Relaxed structures: K0.5Ag0.5TaO3/La0.5Bi0.5Ga0.75Sc0.25O3 on AgNbO3(001)

Each layer is strained to the substrate's lattice, and an alloy is one ordered cell. In a superlattice, the layers' middles were held while the interfaces relaxed.

Bulk La0.5Bi0.5Ga0.75Sc0.25O3, strained in its (001) plane, started from a⁻a⁻c⁺ tilts (La0.5Bi0.5Ga0.75Sc0.25O3), relaxed in r2SCAN:
{"group": "P-1", "cell": {"a": 5.555, "b": 5.555, "c": 7.866, "alpha": 90.09, "beta": 90.36, "gamma": 90.0}, "sites": [["Bi", "2i", 0.4531, 0.9991, 0.2441], ["Ga", "1a", 0, 0, 0], ["Ga", "1b", 0, 0, 0.5], ["Ga", "1e", 0.5, 0.5, 0], ["La", "2i", 0.0337, 0.4897, 0.7525], ["O", "2i", 0.0326, 0.0763, 0.246], ["O", "2i", 0.1962, 0.7103, 0.4652], ["O", "2i", 0.2108, 0.711, 0.039], ["O", "2i", 0.2867, 0.1992, 0.5448], ["O", "2i", 0.2901, 0.2081, 0.9562], ["O", "2i", 0.489, 0.5846, 0.7593], ["Sc", "1h", 0.5, 0.5, 0.5]]}

Bulk La0.5Bi0.5Ga0.75Sc0.25O3, strained in its (001) plane, started from a⁻a⁻c⁻ tilts (La0.5Bi0.5Ga0.75Sc0.25O3), relaxed in r2SCAN:
{"group": "P-1", "cell": {"a": 5.555, "b": 5.555, "c": 7.877, "alpha": 90.29, "beta": 90.56, "gamma": 90.0}, "sites": [["Bi", "2i", 0.4714, 0.9766, 0.7604], ["Ga", "1a", 0, 0, 0], ["Ga", "1b", 0, 0, 0.5], ["Ga", "1e", 0.5, 0.5, 0], ["La", "2i", 0.0004, 0.4987, 0.7472], ["O", "2i", 0.059, 0.9587, 0.7538], ["O", "2i", 0.188, 0.2985, 0.5015], ["O", "2i", 0.1988, 0.7008, 0.0335], ["O", "2i", 0.288, 0.803, 0.4619], ["O", "2i", 0.3034, 0.1957, 0.9984], ["O", "2i", 0.4607, 0.5559, 0.7593], ["Sc", "1h", 0.5, 0.5, 0.5]]}

A superlattice of the two layers (6 Ag, 6 Bi, 10 Ga, 5 K, 7 La, 72 O, 3 Sc and 11 Ta atoms), relaxed in r2SCAN:
120
Lattice="5.555 0 0 0 5.555 0 -0.0416 -0.1615 47.487" pbc="T T T"
Ta 0.013 0.054 0.127
Ga 2.795 2.806 0.083
O 4.421 3.968 0.174
O 0.16 0.155 2.017
O 2.568 2.716 2.004
Ag 0.039 2.796 1.962
K 2.814 5.52 1.984
O 4.258 4.097 3.822
Ta 2.775 2.774 3.929
O 4.078 1.302 3.957
O 1.483 4.284 4.02
Ta 0.01 -0.001 4.051
O 1.287 1.492 4.184
K 2.768 0.017 5.984
Ag 5.524 2.777 5.974
O 2.914 2.855 5.985
O 5.458 5.434 5.994
O 1.302 1.475 7.827
Ta 0 0 7.972
O 4.077 1.299 7.973
Ta 2.777 2.777 7.972
O 1.478 4.256 7.971
O 4.253 4.08 8.116
K 2.79 -0.012 9.965
O 0.076 0.118 9.965
O 2.658 2.702 9.965
Ag 0.009 2.769 9.965
O 4.253 4.08 11.813
Ta 0 0 11.958
O 4.077 1.299 11.957
Ta 2.777 2.777 11.958
O 1.478 4.256 11.959
O 1.302 1.475 12.102
K 2.765 0.012 13.951
Ag -0.009 2.786 13.951
O 2.897 2.853 13.951
O 5.479 5.437 13.951
O 1.301 1.471 15.769
Ta 0.005 -0.008 15.939
Ta 2.777 2.768 15.936
O 1.469 4.251 15.936
O 4.077 1.306 15.962
O 4.238 4.088 16.106
K 2.791 -0.029 17.909
O 0.117 0.148 17.939
Ag 0.038 2.732 17.908
O 2.575 2.684 17.941
O 4.38 3.942 19.636
Ta -0.01 -0.014 19.937
O 3.984 1.15 19.933
Ta 2.807 2.788 19.93
O 1.622 4.34 20.055
O 1.323 1.441 20.192
O 3.06 2.854 21.862
O 5.289 5.353 21.859
La 2.745 0.105 22.117
Ag 5.517 2.812 22.137
O 1.223 1.525 23.587
O 1.619 4.396 23.74
Ga 2.773 2.78 23.859
Ga 0.002 5.473 23.872
O 3.944 1.165 24.029
O 4.268 4.038 24.221
O 0.339 0.205 25.83
Bi 0.098 2.462 25.751
O 2.342 2.735 25.786
La 2.844 5.37 25.84
O 4.469 3.907 27.493
O 3.902 1.026 27.606
Ga -0.02 -0.034 27.827
Sc 2.797 2.747 27.819
O 1.063 1.59 28.125
O 1.622 4.454 28.052
La 2.705 0.139 29.802
Bi -0.018 2.99 29.805
O 5.134 5.325 29.821
O 3.227 2.672 29.862
O 1.14 1.551 31.41
O 1.59 4.324 31.448
Ga -0.016 -0.062 31.755
Ga 2.762 2.715 31.755
O 3.933 1.107 32.062
O 4.383 3.879 32.1
O 2.289 2.765 33.649
O 0.405 0.107 33.69
Bi -0.024 2.443 33.675
La 2.816 5.293 33.702
O 4.427 3.878 35.336
O 3.924 1.004 35.414
Ga -0.022 -0.087 35.688
Sc 2.755 2.691 35.688
O 1.084 1.504 36.041
O 1.586 4.377 35.962
La 2.695 0.088 37.674
O 3.222 2.616 37.727
Bi -0.021 2.938 37.701
O 5.106 5.274 37.686
O 1.115 1.509 39.294
O 1.576 4.276 39.322
Ga 5.515 -0.116 39.608
Ga 2.761 2.666 39.613
O 3.91 1.049 39.915
O 4.365 3.831 39.968
O 0.364 0.05 41.54
Bi 0 2.38 41.521
O 2.296 2.701 41.503
La 2.801 5.239 41.568
O 3.892 0.904 43.335
O 4.479 3.759 43.279
Ga -0.011 -0.148 43.515
Sc 2.712 2.619 43.549
O 1.626 4.351 43.738
O 1.062 1.447 43.848
La 2.692 -0.013 45.524
Bi 5.373 2.907 45.524
O 5.203 5.175 45.514
O 3.141 2.677 45.573
O 1.282 1.296 47.155
O 1.521 4.158 47.243
O 4.011 1.054 47.482
